Relaxed crystal structures

ZnSiP2 (I-42d), relaxed in HSE06+D3:
{"group": "I-42d", "cell": {"a": 5.336, "c": 10.345}, "sites": [["Zn", "4a", 0, 0, 0], ["Si", "4b", 0, 0, 0.5], ["P", "8d", 0.2685, 0.25, 0.125]]}

SrSn2P2 (R-3m), relaxed in HSE06+D3:
{"group": "R-3m", "cell": {"a": 4.055, "c": 25.782}, "sites": [["Sr", "3a", 0, 0, 0], ["Sn", "6c", 0, 0, 0.2095], ["P", "6c", 0, 0, 0.4073]]}

MgSn2P2 (R-3m), relaxed in HSE06+D3:
{"group": "R-3m", "cell": {"a": 3.855, "c": 24.452}, "sites": [["Mg", "3a", 0, 0, 0], ["Sn", "6c", 0, 0, 0.2133], ["P", "6c", 0, 0, 0.3964]]}

SrHfP2 (R-3m), relaxed in HSE06+D3:
{"group": "R-3m", "cell": {"a": 3.839, "c": 20.327}, "sites": [["Sr", "3a", 0, 0, 0], ["Hf", "3b", 0, 0, 0.5], ["P", "6c", 0, 0, 0.2371]]}

In2AsP (P3m1), relaxed in HSE06+D3:
{"group": "P3m1", "cell": {"a": 4.181, "c": 20.628}, "sites": [["In", "1b", "1/3", "2/3", 0], ["P", "1b", "1/3", "2/3", 0.1227], ["In", "1c", "2/3", "1/3", 0.1619], ["P", "1c", "2/3", "1/3", 0.2848], ["In", "1b", "1/3", "2/3", 0.3241], ["P", "1b", "1/3", "2/3", 0.4471], ["In", "1c", "2/3", "1/3", 0.4862], ["As", "1c", "2/3", "1/3", 0.6129], ["In", "1b", "1/3", "2/3", 0.6576], ["As", "1b", "1/3", "2/3", 0.784], ["In", "1c", "2/3", "1/3", 0.8287], ["As", "1c", "2/3", "1/3", 0.9551]]}

CuGe2P3 (Imm2), relaxed in HSE06+D3:
{"group": "Imm2", "cell": {"a": 11.186, "b": 3.732, "c": 5.319}, "sites": [["Cu", "2a", 0, 0, 0], ["Ge", "4c", 0.3371, 0, -0.0137], ["P", "2b", 0, 0.5, 0.2321], ["P", "4c", 0.1626, 0, 0.7519]]}

AgGe2P3 (Imm2), relaxed in HSE06+D3:
{"group": "Imm2", "cell": {"a": 11.475, "b": 3.758, "c": 5.587}, "sites": [["Ag", "2a", 0, 0, 0], ["Ge", "4c", 0.3354, 0, 0.0013], ["P", "2b", 0, 0.5, 0.2812], ["P", "4c", 0.1737, 0, 0.7517]]}

LiGe2P3 (Imm2), relaxed in HSE06+D3:
{"group": "Imm2", "cell": {"a": 11.349, "b": 3.724, "c": 5.504}, "sites": [["Li", "2a", 0, 0, 0], ["Ge", "4c", 0.3362, 0, -0.0167], ["P", "2b", 0, 0.5, 0.2519], ["P", "4c", 0.169, 0, 0.7406]]}

LiSi2P3 (Imm2), relaxed in HSE06+D3:
{"group": "Imm2", "cell": {"a": 11.086, "b": 3.617, "c": 5.411}, "sites": [["Li", "2a", 0, 0, 0], ["Si", "4c", 0.336, 0, -0.0099], ["P", "2b", 0, 0.5, 0.2704], ["P", "4c", 0.1744, 0, 0.7398]]}

CuGe2P3 (Cmc21), relaxed in HSE06+D3:
{"group": "Cmc2_1", "cell": {"a": 11.152, "b": 6.46, "c": 6.17}, "sites": [["Cu", "4a", 0, 0.33, 0], ["Ge", "8b", 0.1631, 0.8311, -0.0119], ["P", "4a", 0, 0.3425, 0.3642], ["P", "8b", 0.1635, 0.8295, 0.3681]]}

CuGe2P3 (Cc), relaxed in HSE06+D3:
{"group": "Cc", "cell": {"a": 6.463, "b": 11.24, "c": 6.471, "beta": 109.13}, "sites": [["Cu", "4a", 0, 0.0849, 0], ["Ge", "4a", 0.0186, 0.4178, 0.0067], ["Ge", "4a", -0.0037, 0.7515, 0.0048], ["P", "4a", 0.3674, 0.0816, 0.1257], ["P", "4a", 0.3892, 0.4204, 0.1339], ["P", "4a", 0.3795, 0.7488, 0.1223]]}

CuSi2P3 (Cc), relaxed in HSE06+D3:
{"group": "Cc", "cell": {"a": 6.315, "b": 11.006, "c": 6.313, "beta": 108.94}, "sites": [["Cu", "4a", 0, 0.0864, 0], ["Si", "4a", 0.0172, 0.4176, 0.0028], ["Si", "4a", -0.006, 0.7503, 0.0011], ["P", "4a", 0.3753, 0.0812, 0.1254], ["P", "4a", 0.3819, 0.4155, 0.1249], ["P", "4a", 0.3738, 0.7543, 0.1221]]}

CuSi2P3 (Imm2), relaxed in HSE06+D3:
{"group": "Imm2", "cell": {"a": 10.925, "b": 3.632, "c": 5.234}, "sites": [["Cu", "2a", 0, 0, 0], ["Si", "4c", 0.3368, 0, -0.007], ["P", "2b", 0, 0.5, 0.2528], ["P", "4c", 0.1677, 0, 0.7506]]}
